Relaxed crystal structures

YScSb2 (R-3m), relaxed in r2SCAN+rVV10:
{"group": "R-3m", "cell": {"a": 4.263, "c": 20.852}, "sites": [["Sc", "3a", 0, 0, 0], ["Y", "3b", 0, 0, 0.5], ["Sb", "6c", 0, 0, 0.255]]}

LuScSb2 (R-3m), relaxed in r2SCAN+rVV10:
{"group": "R-3m", "cell": {"a": 4.216, "c": 20.651}, "sites": [["Sc", "3a", 0, 0, 0], ["Lu", "3b", 0, 0, 0.5], ["Sb", "6c", 0, 0, 0.253]]}

LuScSb2 (P4/mmm), relaxed in r2SCAN+rVV10:
{"group": "P4/mmm", "cell": {"a": 4.221, "c": 5.967}, "sites": [["Sc", "1a", 0, 0, 0], ["Lu", "1d", 0.5, 0.5, 0.5], ["Sb", "1c", 0.5, 0.5, 0], ["Sb", "1b", 0, 0, 0.5]]}

MgZrSb2 (R-3m), relaxed in r2SCAN+rVV10:
{"group": "R-3m", "cell": {"a": 4.103, "c": 21.003}, "sites": [["Zr", "3a", 0, 0, 0], ["Mg", "3b", 0, 0, 0.5], ["Sb", "6c", 0, 0, 0.2506]]}

LuScSb2 (I41/amd), relaxed in r2SCAN+rVV10:
{"group": "I4_1/amd", "origin": 1, "cell": {"a": 5.967, "c": 11.913}, "sites": [["Sc", "4a", 0, 0, 0], ["Lu", "4b", 0, 0, 0.5], ["Sb", "8e", 0, 0, 0.2464]]}

LuScSb2 (P-3m1), relaxed in r2SCAN+rVV10:
{"group": "P-3m1", "cell": {"a": 4.206, "c": 7.08}, "sites": [["Sc", "1a", 0, 0, 0], ["Lu", "1b", 0, 0, 0.5], ["Sb", "2d", "1/3", "2/3", 0.241]]}
